Relaxed structures from a DFT study of the Σ19 (331)[1-10] symmetric tilt grain boundary in fcc Al

They can include metastable forms and reference structures, such as a clean host or a free molecule. Learned potentials proposed many of the starting structures, and made any amorphous part.

One form of the boundary (Al30), relaxed in r2SCAN:
{"group": "Cmcm", "cell": {"a": 2.825, "b": 12.312, "c": 28.441}, "sites": [["Al", "4c", 0, 0.1284, 0.25], ["Al", "8f", 0, 0.0267, 0.0487], ["Al", "8f", 0, 0.0824, 0.1455], ["Al", "8f", 0, 0.2392, 0.6824], ["Al", "8f", 0, 0.2886, 0.5816], ["Al", "8f", 0, 0.3419, 0.0155], ["Al", "8f", 0, 0.3932, 0.1119], ["Al", "8f", 0, 0.4487, 0.2044]]}

One form of the boundary (Al60), relaxed in r2SCAN:
60
Lattice="2.8246 0 0 0 12.3124 0 0 0 28.2969" pbc="T T T"
Al 0.706 5.836 0.027
Al 0.706 1.941 0.886
Al 2.118 8.113 0.912
Al 2.118 4.216 1.824
Al 0.706 10.356 1.798
Al 2.118 0.32 2.683
Al 0.706 6.496 2.786
Al 0.706 2.598 3.636
Al 2.118 8.723 3.702
Al 0.706 11.011 4.518
Al 2.118 4.869 4.569
Al 2.118 0.954 5.415
Al 0.706 7.148 5.66
Al 0.706 3.157 6.394
Al 2.118 9.467 6.419
Al 0.706 11.719 7.244
Al 2.118 5.333 7.289
Al 2.118 1.65 8.29
Al 2.118 7.806 8.568
Al 0.706 5.563 9.615
Al 2.118 11.489 9.57
Al 2.118 3.311 10.44
Al 0.706 9.314 10.464
Al 0.706 0.992 11.199
Al 2.118 7.11 11.444
Al 0.706 4.855 12.341
Al 2.118 11.025 12.29
Al 2.118 2.567 13.156
Al 0.706 8.754 13.222
Al 0.706 0.34 14.072
Al 2.118 6.477 14.175
Al 2.118 10.372 15.034
Al 0.706 4.199 15.06
Al 2.118 1.957 15.947
Al 0.706 8.097 15.973
Al 0.706 11.992 16.831
Al 2.118 5.817 16.935
Al 2.118 9.714 17.785
Al 0.706 3.589 17.851
Al 2.118 1.301 18.666
Al 0.706 7.443 18.717
Al 0.706 11.358 19.563
Al 2.118 5.164 19.808
Al 2.118 9.155 20.542
Al 0.706 2.845 20.567
Al 2.118 0.593 21.392
Al 0.706 6.98 21.437
Al 0.706 10.662 22.438
Al 0.706 4.506 22.717
Al 0.706 0.823 23.718
Al 2.118 6.749 23.763
Al 2.118 2.999 24.613
Al 0.706 9.001 24.588
Al 2.118 11.32 25.347
Al 0.706 5.202 25.592
Al 0.706 1.287 26.438
Al 2.118 7.457 26.489
Al 0.706 9.745 27.304
Al 2.118 3.558 27.37
Al 2.118 11.973 28.22

One form of the boundary (Al30), relaxed in r2SCAN:
{"group": "Cmc2_1", "cell": {"a": 2.825, "b": 12.312, "c": 28.378}, "sites": [["Al", "4a", 0, 0.0202, 0.3372], ["Al", "4a", 0, 0.0313, 0.9356], ["Al", "4a", 0, 0.0836, 0.0332], ["Al", "4a", 0, 0.1373, 0.1293], ["Al", "4a", 0, 0.1794, 0.6654], ["Al", "4a", 0, 0.1827, 0.2263], ["Al", "4a", 0, 0.2311, 0.5661], ["Al", "4a", 0, 0.2843, 0.469], ["Al", "4a", 0, 0.2948, 0.8087], ["Al", "4a", 0, 0.337, 0.3724], ["Al", "4a", 0, 0.348, 0.9042], ["Al", "4a", 0, 0.3867, 0.2738], ["Al", "4a", 0, 0.4001, 0.001], ["Al", "4a", 0, 0.4512, 0.0983], ["Al", "4a", 0, 0.4949, 0.6937]]}

The boundary's supercell (Al150), relaxed in r2SCAN:
150
Lattice="7.0616 -6.1562 0 7.0616 6.1562 0 0 0 28.4413" pbc="T T T"
Al 4.236 -2.621 0.029
Al 7.061 -2.621 0.029
Al 9.886 -2.621 0.03
Al 5.649 3.535 0.03
Al 8.474 3.536 0.03
Al 2.824 -0.336 0.964
Al 5.649 -0.335 0.964
Al 8.474 -0.336 0.964
Al 11.299 -0.336 0.965
Al 7.061 5.821 0.965
Al 5.649 -4.207 1.911
Al 8.474 -4.206 1.911
Al 7.061 1.95 1.911
Al 9.886 1.95 1.911
Al 4.237 1.95 1.91
Al 4.237 -1.951 2.807
Al 9.887 -1.95 2.806
Al 7.061 -1.95 2.806
Al 5.649 4.206 2.805
Al 8.474 4.205 2.807
Al 7.062 -5.821 3.752
Al 2.825 0.335 3.753
Al 5.649 0.335 3.752
Al 8.474 0.335 3.752
Al 11.299 0.335 3.752
Al 5.65 -3.536 4.687
Al 8.474 -3.536 4.688
Al 4.237 2.621 4.687
Al 7.062 2.62 4.686
Al 9.886 2.62 4.687
Al 4.237 -1.312 5.551
Al 7.062 -1.311 5.551
Al 9.886 -1.311 5.551
Al 5.65 4.844 5.55
Al 8.474 4.845 5.551
Al 7.062 -5.12 6.517
Al 2.825 1.036 6.518
Al 5.649 1.036 6.517
Al 8.474 1.036 6.517
Al 11.298 1.037 6.517
Al 5.649 -2.921 7.573
Al 8.474 -2.921 7.573
Al 4.237 3.235 7.571
Al 7.061 3.235 7.572
Al 9.885 3.235 7.571
Al 1.412 -0.619 8.179
Al 4.237 -0.618 8.178
Al 7.061 -0.618 8.179
Al 9.886 -0.618 8.178
Al 12.711 -0.618 8.177
Al 7.063 -4.554 9.469
Al 2.826 1.605 9.468
Al 5.649 1.604 9.469
Al 8.474 1.604 9.468
Al 11.298 1.603 9.468
Al 1.413 -0.617 10.759
Al 4.237 -0.617 10.759
Al 7.062 -0.617 10.759
Al 9.887 -0.617 10.759
Al 12.711 -0.618 10.759
Al 5.649 -2.921 11.361
Al 8.475 -2.921 11.364
Al 4.238 3.235 11.366
Al 7.063 3.235 11.363
Al 9.887 3.235 11.363
Al 7.061 -5.12 12.42
Al 2.825 1.037 12.421
Al 5.65 1.036 12.42
Al 8.475 1.036 12.421
Al 11.299 1.037 12.42
Al 4.238 -1.312 13.386
Al 7.061 -1.311 13.386
Al 9.887 -1.311 13.386
Al 5.65 4.845 13.386
Al 8.475 4.845 13.386
Al 5.65 -3.536 14.25
Al 8.474 -3.535 14.251
Al 4.237 2.621 14.25
Al 7.062 2.621 14.25
Al 9.887 2.621 14.25
Al 7.062 -5.821 15.185
Al 2.825 0.336 15.185
Al 5.65 0.336 15.185
Al 8.474 0.335 15.185
Al 11.299 0.336 15.185
Al 9.886 -1.95 16.13
Al 4.237 -1.95 16.131
Al 7.062 -1.95 16.132
Al 5.649 4.206 16.131
Al 8.474 4.207 16.131
Al 5.649 -4.205 17.027
Al 8.474 -4.206 17.026
Al 7.062 1.95 17.027
Al 4.237 1.95 17.027
Al 9.886 1.951 17.027
Al 2.824 -0.335 17.973
Al 5.649 -0.335 17.973
Al 8.474 -0.335 17.973
Al 11.298 -0.335 17.973
Al 7.061 5.821 17.973
Al 4.237 -2.62 18.907
Al 7.062 -2.62 18.907
Al 9.887 -2.621 18.908
Al 5.649 3.536 18.909
Al 8.474 3.536 18.907
Al 5.649 -4.845 19.772
Al 8.473 -4.844 19.771
Al 4.237 1.311 19.771
Al 7.061 1.311 19.772
Al 9.886 1.312 19.772
Al 2.825 -1.037 20.738
Al 5.65 -1.036 20.738
Al 8.474 -1.036 20.738
Al 11.299 -1.036 20.739
Al 7.061 5.12 20.738
Al 4.238 -3.235 21.792
Al 7.062 -3.235 21.793
Al 9.886 -3.235 21.792
Al 5.649 2.921 21.794
Al 8.474 2.921 21.794
Al 1.413 0.618 22.398
Al 4.237 0.618 22.399
Al 7.062 0.618 22.399
Al 9.887 0.618 22.399
Al 12.711 0.619 22.399
Al 2.825 -1.603 23.689
Al 5.649 -1.604 23.688
Al 8.474 -1.604 23.69
Al 11.297 -1.605 23.689
Al 7.061 4.554 23.689
Al 1.412 0.618 24.979
Al 4.236 0.617 24.98
Al 7.061 0.617 24.98
Al 9.886 0.617 24.98
Al 12.71 0.617 24.98
Al 4.236 -3.236 25.584
Al 7.061 -3.235 25.584
Al 9.885 -3.235 25.587
Al 5.649 2.921 25.585
Al 8.474 2.921 25.582
Al 2.824 -1.037 26.641
Al 5.649 -1.036 26.641
Al 8.474 -1.036 26.641
Al 11.298 -1.037 26.641
Al 7.062 5.12 26.641
Al 5.649 -4.845 27.606
Al 8.474 -4.845 27.607
Al 4.236 1.311 27.606
Al 7.062 1.311 27.607
Al 9.886 1.312 27.607

The boundary's supercell (Al148), relaxed in r2SCAN:
148
Lattice="7.0616 -6.1562 0 7.0616 6.1562 0 0 0 28.4413" pbc="T T T"
Al 4.247 -2.629 0.002
Al 7.062 -2.639 0.031
Al 9.877 -2.629 0.002
Al 5.656 3.495 0
Al 8.468 3.495 0
Al 2.825 -0.354 0.95
Al 11.298 -0.354 0.95
Al 5.658 -0.346 0.946
Al 8.465 -0.346 0.945
Al 7.062 5.796 0.96
Al 5.649 -4.22 1.908
Al 8.474 -4.22 1.909
Al 4.239 1.922 1.904
Al 7.062 1.911 1.863
Al 9.884 1.922 1.904
Al 4.242 -1.966 2.801
Al 7.062 -1.962 2.831
Al 9.882 -1.966 2.801
Al 5.649 4.174 2.796
Al 8.475 4.174 2.796
Al 7.062 -5.842 3.745
Al 2.827 0.313 3.748
Al 11.297 0.313 3.748
Al 5.656 0.306 3.761
Al 8.467 0.306 3.761
Al 5.649 -3.545 4.699
Al 8.474 -3.545 4.699
Al 4.245 2.585 4.701
Al 7.062 2.583 4.684
Al 9.878 2.585 4.701
Al 5.647 4.823 5.544
Al 8.476 4.823 5.544
Al 4.238 -1.333 5.56
Al 9.885 -1.333 5.56
Al 7.062 -1.321 5.666
Al 7.062 -5.132 6.523
Al 2.828 1.01 6.519
Al 11.296 1.01 6.519
Al 5.673 0.977 6.558
Al 8.451 0.977 6.558
Al 7.062 3.212 7.544
Al 5.658 -2.922 7.616
Al 8.466 -2.922 7.615
Al 4.242 3.208 7.567
Al 9.882 3.208 7.567
Al 1.412 -0.648 8.172
Al 4.237 -0.643 8.19
Al 9.886 -0.643 8.19
Al 12.712 -0.648 8.172
Al 7.062 -0.678 8.538
Al 7.062 -4.58 9.478
Al 2.834 1.587 9.471
Al 5.665 1.586 9.487
Al 8.458 1.586 9.487
Al 11.289 1.586 9.471
Al 1.432 -0.603 10.761
Al 4.282 -0.581 10.76
Al 9.84 -0.581 10.76
Al 12.691 -0.603 10.761
Al 5.677 -2.871 11.304
Al 8.446 -2.872 11.306
Al 4.228 3.26 11.365
Al 7.061 3.252 11.369
Al 9.895 3.26 11.365
Al 7.061 -5.107 12.402
Al 5.682 1.032 12.378
Al 8.441 1.032 12.379
Al 2.817 1.073 12.407
Al 11.306 1.073 12.407
Al 7.062 -1.272 13.195
Al 4.242 -1.283 13.367
Al 9.881 -1.283 13.367
Al 5.648 4.867 13.385
Al 8.475 4.867 13.385
Al 5.655 -3.495 14.22
Al 8.468 -3.495 14.221
Al 4.246 2.629 14.223
Al 9.877 2.629 14.223
Al 7.061 2.639 14.252
Al 7.061 -5.796 15.181
Al 5.658 0.346 15.166
Al 8.465 0.346 15.166
Al 2.825 0.354 15.17
Al 11.298 0.354 15.17
Al 4.239 -1.922 16.124
Al 7.062 -1.911 16.083
Al 9.884 -1.922 16.124
Al 5.649 4.22 16.129
Al 8.474 4.22 16.129
Al 5.649 -4.174 17.016
Al 8.475 -4.174 17.016
Al 4.241 1.966 17.022
Al 9.882 1.966 17.022
Al 7.062 1.962 17.052
Al 2.826 -0.313 17.968
Al 5.656 -0.306 17.982
Al 8.467 -0.306 17.982
Al 11.296 -0.313 17.968
Al 7.061 5.842 17.965
Al 4.245 -2.585 18.921
Al 7.062 -2.583 18.904
Al 9.878 -2.585 18.921
Al 5.649 3.545 18.92
Al 8.474 3.545 18.92
Al 5.647 -4.823 19.764
Al 8.476 -4.823 19.764
Al 4.238 1.333 19.781
Al 9.885 1.333 19.781
Al 7.062 1.321 19.887
Al 2.827 -1.01 20.74
Al 11.296 -1.01 20.74
Al 7.061 5.132 20.744
Al 5.673 -0.977 20.779
Al 8.45 -0.977 20.779
Al 4.241 -3.208 21.788
Al 7.061 -3.212 21.765
Al 9.882 -3.208 21.788
Al 5.657 2.922 21.836
Al 8.466 2.922 21.837
Al 1.412 0.648 22.393
Al 4.237 0.643 22.411
Al 9.886 0.643 22.411
Al 12.711 0.648 22.393
Al 7.062 0.678 22.759
Al 2.834 -1.586 23.691
Al 5.665 -1.586 23.708
Al 8.458 -1.586 23.708
Al 11.289 -1.587 23.692
Al 7.061 4.58 23.699
Al 1.432 0.603 24.982
Al 4.283 0.581 24.981
Al 9.841 0.581 24.981
Al 12.691 0.603 24.982
Al 5.677 2.872 25.527
Al 8.446 2.871 25.525
Al 4.228 -3.26 25.585
Al 7.062 -3.252 25.59
Al 9.895 -3.26 25.585
Al 2.817 -1.073 26.628
Al 11.306 -1.073 26.628
Al 5.682 -1.032 26.599
Al 8.441 -1.032 26.599
Al 7.062 5.107 26.622
Al 7.062 1.272 27.416
Al 5.648 -4.867 27.606
Al 8.476 -4.867 27.606
Al 4.243 1.283 27.588
Al 9.881 1.283 27.588

The boundary's supercell (Al152), relaxed in r2SCAN:
152
Lattice="7.0616 -6.1562 0 7.0616 6.1562 0 0 0 28.4413" pbc="T T T"
Al 4.233 -2.613 0.014
Al 8.453 3.54 0.03
Al 5.641 3.571 0.158
Al 2.812 -0.342 0.947
Al 5.641 -0.336 0.94
Al 8.481 -0.346 0.939
Al 11.296 -0.315 0.943
Al 7.059 5.839 0.947
Al 8.474 -4.213 1.831
Al 5.649 -4.205 1.866
Al 4.224 1.942 1.898
Al 7.061 1.942 1.904
Al 9.878 1.956 1.879
Al 7.056 -1.941 2.745
Al 4.239 -1.956 2.769
Al 9.893 -1.941 2.751
Al 5.643 4.214 2.817
Al 8.469 4.205 2.783
Al 7.058 -5.839 3.701
Al 2.821 0.315 3.706
Al 5.637 0.347 3.709
Al 8.476 0.337 3.709
Al 11.306 0.342 3.702
Al 8.476 -3.571 4.49
Al 5.665 -3.539 4.618
Al 9.884 2.614 4.634
Al 4.228 2.611 4.661
Al 7.054 2.612 4.656
Al 4.24 -1.327 5.504
Al 7.036 -1.273 5.458
Al 9.903 -1.286 5.477
Al 5.639 4.827 5.527
Al 8.475 4.825 5.518
Al 7.066 -5.184 6.429
Al 11.333 1.054 6.423
Al 2.844 0.985 6.46
Al 5.64 1.04 6.488
Al 8.466 1.038 6.463
Al 8.42 -2.964 7.06
Al 5.671 -2.958 7.492
Al 7.046 3.219 7.541
Al 9.891 3.206 7.517
Al 4.167 3.228 7.594
Al 1.423 -0.653 8.141
Al 4.281 -0.681 8.137
Al 7.085 -0.641 8.122
Al 12.724 -0.62 8.141
Al 9.965 -0.483 8.104
Al 7.093 -4.588 9.434
Al 8.772 -2.36 9.434
Al 2.898 1.403 9.436
Al 5.689 1.557 9.435
Al 8.493 1.621 9.435
Al 11.338 1.646 9.435
Al 1.427 -0.654 10.728
Al 4.285 -0.681 10.732
Al 7.088 -0.641 10.748
Al 12.729 -0.621 10.728
Al 9.969 -0.485 10.764
Al 4.172 3.227 11.276
Al 7.051 3.218 11.329
Al 5.676 -2.959 11.377
Al 9.895 3.206 11.352
Al 8.426 -2.964 11.808
Al 7.07 -5.184 12.439
Al 2.849 0.984 12.41
Al 5.645 1.039 12.382
Al 8.471 1.037 12.406
Al 11.338 1.053 12.445
Al 5.644 4.826 13.341
Al 4.245 -1.327 13.365
Al 7.041 -1.274 13.411
Al 9.908 -1.286 13.392
Al 8.481 4.824 13.352
Al 4.234 2.61 14.209
Al 7.059 2.611 14.213
Al 9.89 2.613 14.234
Al 5.67 -3.54 14.251
Al 8.482 -3.571 14.379
Al 7.064 -5.839 15.168
Al 2.827 0.315 15.164
Al 5.642 0.346 15.16
Al 8.482 0.336 15.16
Al 11.311 0.342 15.167
Al 4.245 -1.956 16.1
Al 7.062 -1.942 16.125
Al 9.899 -1.942 16.118
Al 5.649 4.213 16.051
Al 8.474 4.205 16.086
Al 5.655 -4.205 17.004
Al 8.48 -4.214 17.038
Al 4.23 1.941 16.972
Al 7.067 1.941 16.965
Al 9.884 1.956 16.99
Al 2.818 -0.342 17.922
Al 5.647 -0.337 17.929
Al 8.487 -0.347 17.93
Al 11.302 -0.315 17.926
Al 7.065 5.839 17.921
Al 5.647 3.571 18.711
Al 8.458 3.539 18.838
Al 4.239 -2.614 18.855
Al 7.07 -2.612 18.877
Al 9.895 -2.611 18.882
Al 5.648 -4.825 19.738
Al 8.484 -4.827 19.748
Al 4.22 1.286 19.697
Al 7.087 1.273 19.678
Al 9.883 1.327 19.725
Al 2.79 -1.054 20.644
Al 7.058 5.184 20.65
Al 5.657 -1.038 20.683
Al 8.483 -1.04 20.709
Al 11.279 -0.985 20.681
Al 5.703 2.964 21.281
Al 4.232 -3.206 21.738
Al 8.452 2.958 21.712
Al 7.077 -3.219 21.762
Al 9.957 -3.228 21.815
Al 4.158 0.483 22.325
Al 7.038 0.641 22.343
Al 1.399 0.62 22.361
Al 9.842 0.681 22.357
Al 12.701 0.653 22.362
Al 2.785 -1.646 23.655
Al 5.631 -1.621 23.655
Al 8.434 -1.557 23.656
Al 11.225 -1.403 23.656
Al 5.352 2.36 23.654
Al 7.031 4.588 23.654
Al 1.394 0.621 24.949
Al 12.696 0.654 24.949
Al 4.154 0.485 24.985
Al 7.035 0.641 24.968
Al 9.838 0.681 24.953
Al 7.073 -3.218 25.549
Al 9.951 -3.227 25.497
Al 4.228 -3.206 25.573
Al 8.447 2.959 25.597
Al 5.697 2.964 26.029
Al 5.652 -1.037 26.627
Al 8.478 -1.039 26.603
Al 11.274 -0.984 26.63
Al 2.786 -1.053 26.665
Al 7.053 5.184 26.66
Al 5.643 -4.824 27.572
Al 8.479 -4.826 27.562
Al 4.215 1.286 27.613
Al 7.082 1.274 27.632
Al 9.878 1.327 27.586
Al 7.064 -2.611 28.434
Al 9.889 -2.61 28.429

The cleaved cell (Al30), relaxed in r2SCAN with forces of up to 0.14 eV/Å left:
30
Lattice="2.8246 0 0 -1.4123 6.1562 0 0 0 41.4413" pbc="T T F"
Al -0.004 1.545 7.378
Al -0.004 5.482 8.244
Al 1.409 3.261 9.073
Al -0.004 0.991 10.08
Al -0.004 4.88 10.963
Al 1.409 2.627 11.825
Al -0.004 0.338 12.77
Al -0.004 4.224 13.669
Al 1.409 1.969 14.583
Al 1.409 5.849 15.503
Al -0.004 3.585 16.412
Al 1.409 1.345 17.259
Al 1.409 5.187 18.206
Al -0.004 2.972 19.226
Al 1.409 0.672 19.888
Al 1.409 4.586 21.172
Al 1.409 0.655 22.475
Al -0.004 2.967 23.125
Al 1.409 5.17 24.152
Al 1.409 1.322 25.101
Al -0.004 3.559 25.938
Al 1.409 5.827 26.85
Al 1.409 1.939 27.791
Al -0.004 4.207 28.675
Al -0.004 0.333 29.612
Al 1.409 2.595 30.496
Al -0.004 4.859 31.364
Al -0.004 0.974 32.366
Al 1.409 3.187 33.204
Al -0.004 5.409 34.063
